Relaxed crystal structures

K16Na16HfO3(TeO3)15 (P3), relaxed in r2SCAN:
{"group": "P3", "cell": {"a": 11.976, "c": 13.632}, "sites": [["K", "1a", 0, 0, 0], ["K", "1a", 0, 0, 0.2479], ["K", "1a", 0, 0, 0.4979], ["K", "1a", 0, 0, 0.7475], ["K", "3d", 0.0031, 0.4969, 0.015], ["K", "3d", 0.0074, 0.5167, 0.7525], ["K", "3d", 0.0152, 0.5024, 0.2697], ["K", "3d", 0.5034, 0.0071, 0.5038], ["Na", "1b", "1/3", "2/3", 0.207], ["Na", "1b", "1/3", "2/3", 0.7128], ["Na", "1c", "2/3", "1/3", 0.3146], ["Na", "1c", "2/3", "1/3", 0.8039], ["Na", "3d", 0.1571, 0.8389, 0.8231], ["Na", "3d", 0.1596, 0.3373, 0.3272], ["Na", "3d", 0.3423, 0.1772, 0.2046], ["Na", "3d", 0.3434, 0.1623, 0.6992], ["Hf", "1b", "1/3", "2/3", 0.4747], ["Te", "1b", "1/3", "2/3", 0.9299], ["Te", "1c", "2/3", "1/3", 0.0842], ["Te", "1c", "2/3", "1/3", 0.5768], ["Te", "3d", 0.1655, 0.3338, 0.0858], ["Te", "3d", 0.1723, 0.827, 0.5741], ["Te", "3d", 0.331, 0.1707, 0.434], ["Te", "3d", 0.3374, 0.1656, 0.9338], ["O", "3d", 0.0148, 0.8229, 0.1267], ["O", "3d", 0.034, 0.3466, 0.6341], ["O", "3d", 0.0395, 0.3256, 0.1704], ["O", "3d", 0.0471, 0.7982, 0.6703], ["O", "3d", 0.1621, 0.6897, 0.1431], ["O", "3d", 0.187, 0.0305, 0.379], ["O", "3d", 0.1922, 0.0442, 0.8655], ["O", "3d", 0.1919, 0.5143, 0.4132], ["O", "3d", 0.1991, 0.5279, 0.8641], ["O", "3d", 0.2013, 0.6891, 0.6022], ["O", "3d", 0.3324, 0.3026, 0.3615], ["O", "3d", 0.3397, 0.3169, 0.8983], ["O", "3d", 0.4637, 0.1689, 0.8519], ["O", "3d", 0.4654, 0.1639, 0.3709], ["O", "3d", 0.5323, 0.3386, 0.6409], ["O", "3d", 0.5395, 0.3524, 0.1475]]}
